Relaxed structures from a DFT study of these cases:
- W(CO)6 adsorbed on a full inhibitor layer of (dimethylamino)trimethylsilane (bound by SiMe3(NMe2) + H* → SiC3H9* + C2H7N; 2.8 per nm²) on amorphous SiO2 with 4.1 OH per nm²
- the reaction W(CO)6 → W(CO)5* + CO at a full inhibitor layer of (dimethylamino)trimethylsilane (bound by SiMe3(NMe2) + H* → SiC3H9* + C2H7N; 2.8 per nm²) on amorphous SiO2 with 4.1 OH per nm²
- W(CO)6 adsorbed on a full inhibitor layer of (dimethylamino)trimethylsilane (bound by SiMe3(NMe2) + H* → SiC3H9* + C2H7N; 2.8 per nm²), less one molecule per cell, on amorphous SiO2 with 4.1 OH per nm²
- the reaction W(CO)6 → W(CO)5* + CO at a full inhibitor layer of (dimethylamino)trimethylsilane (bound by SiMe3(NMe2) + H* → SiC3H9* + C2H7N; 2.8 per nm²), less one molecule per cell, on amorphous SiO2 with 4.1 OH per nm²

They can include metastable forms and reference structures, such as a clean host or a free molecule. Learned potentials proposed many of the starting structures, and made any amorphous part.

A slab (C14H36O65Si32W), relaxed in r2SCAN+rVV10 with the first 34 atoms held:
148
Lattice="12.0481 0 0 -0.1842 12.0409 0 0 0 30" pbc="T T F"
H 6.495 8.504 6
H 1.397 2.37 6.221
H 5.891 4.253 6.189
H 11.44 11.547 6.235
O 0.269 11.591 6.618
O 0.771 2.226 6.933
O 8.161 3.645 7.092
H 10.633 4.226 7.212
Si 6.606 3.958 7.436
Si 6.571 8.685 7.449
Si 0.771 0.764 7.654
O 7.192 10.182 7.744
H 2.94 4.14 7.884
Si 9.444 3.98 8.027
O 5.941 2.668 8.148
O 7.549 7.546 8.092
O 5.076 8.57 8.086
O 2.237 0.405 8.21
O 6.488 5.182 8.481
O 9.145 0.083 8.704
O 11.695 0.874 8.784
O 9.067 5.368 8.81
O 3.884 10.753 8.875
O 9.703 2.679 8.951
Si 7.654 6.183 8.968
Si 7.948 10.878 9.001
Si 3.326 0.06 9.346
Si 10.2 1.178 9.301
Si 4.285 9.267 9.312
O 8.806 9.659 9.647
O 2.968 8.441 9.835
O 6.863 11.426 10.101
O 5.329 9.28 10.562
O 2.308 11.819 10.685
Si 3.013 4.298 9.326
O 3.054 5.895 9.437
O 4.473 1.158 9.661
Si 5.357 2.513 9.656
O 4.369 3.733 9.994
O 1.79 3.62 10.149
O 7.31 6.445 10.524
Si 2.869 7.013 10.554
O 6.549 2.641 10.748
O 10.355 1.108 10.909
O 1.413 6.755 11.229
Si 9.221 9.483 11.207
O 10.703 10.027 11.492
O 11.722 3.305 11.565
O 4.14 7.03 11.577
Si 1.291 3.328 11.666
O 9.025 7.966 11.702
Si 7.118 11.473 11.723
O 9.037 3.183 11.774
Si 10.451 2.377 11.93
Si 4.979 8.396 11.913
Si 7.591 2.459 11.968
Si 7.689 7.082 11.95
Si 2.021 0.29 12.142
O 7.905 0.879 12.055
O 8.21 10.366 12.087
O 1.919 1.919 12.2
O 6.415 7.951 12.523
O 0.396 11.712 12.473
O 1.732 4.581 12.638
Si 1.21 6.128 12.714
O 3.992 9.262 12.848
O 5.939 11.213 12.807
Si 11.352 10.601 12.86
O 8.029 5.978 13.071
O 2.874 11.704 13.219
O 10.719 1.861 13.427
O 7.019 2.865 13.428
O 11.772 6.14 13.359
O -0.007 9.274 13.51
O 1.966 7.263 13.623
O 10.266 11.317 13.835
Si 3.394 10.328 13.907
Si 1.138 8.486 14.329
Si 10.185 0.759 14.492
Si 5.952 11.312 14.457
Si 8.414 6.168 14.643
H 4.845 4.567 14.69
O 2.202 9.611 14.749
O 6.078 0.839 14.84
O 8.642 1.176 14.78
Si 7.232 1.962 14.778
H 4.179 2.931 14.809
O 9.796 7.026 14.767
Si 11.304 6.486 14.892
H 6.499 7.325 14.917
O 4.543 10.692 14.959
O 7.151 10.536 15.177
C 4.413 3.835 15.378
O 8.786 4.768 15.363
O 7.228 6.943 15.413
O 0.301 7.654 15.501
O 4.341 7.235 15.579
H 3.469 4.24 15.747
H 8.09 4.172 15.716
H 1.599 2.178 15.795
H 1.895 0.433 15.888
O 10.951 0.821 15.874
H 10.592 4.727 15.919
O 11.431 5.221 15.878
O 7.03 2.939 16.054
H 9.933 9.916 16.232
C 3.406 7.274 16.251
C 1.589 1.312 16.462
H 9.1 8.388 16.537
Si 5.577 3.456 16.782
Si 7.557 10.293 16.794
C 9.188 9.422 16.86
Si 11.943 1.057 17.175
H 2.339 1.477 17.235
H 6.386 5.769 17.208
H 6.116 8.316 17.208
H 8.735 0.486 17.295
H 4.7 1.191 17.356
W 1.79 7.406 17.461
H 5.242 9.822 17.535
H 6.989 0.498 17.556
H 11.383 3.445 17.575
C 1.733 5.38 17.599
C 6.207 9.319 17.623
C 2.199 9.396 17.607
H 11.835 10.667 17.691
C 7.708 11.938 17.657
O 1.851 4.259 17.816
C 6.014 4.937 17.805
O 2.583 10.462 17.792
C 4.934 2.114 17.89
H 9.556 9.427 17.889
C 11.286 2.511 18.128
H 5.131 5.283 18.35
C 11.649 11.585 18.25
H 10.231 2.352 18.366
H 4.016 2.47 18.365
H 6.772 4.68 18.549
C 0.115 7.587 18.639
H 5.644 1.887 18.688
H 6.43 9.217 18.689
H 10.654 11.508 18.694
H 7.857 11.758 18.726
C 2.949 7.275 19.018
H 11.824 2.635 19.07
H 0.329 11.635 19.063
O 11.251 7.68 19.322
O 3.642 7.194 19.938
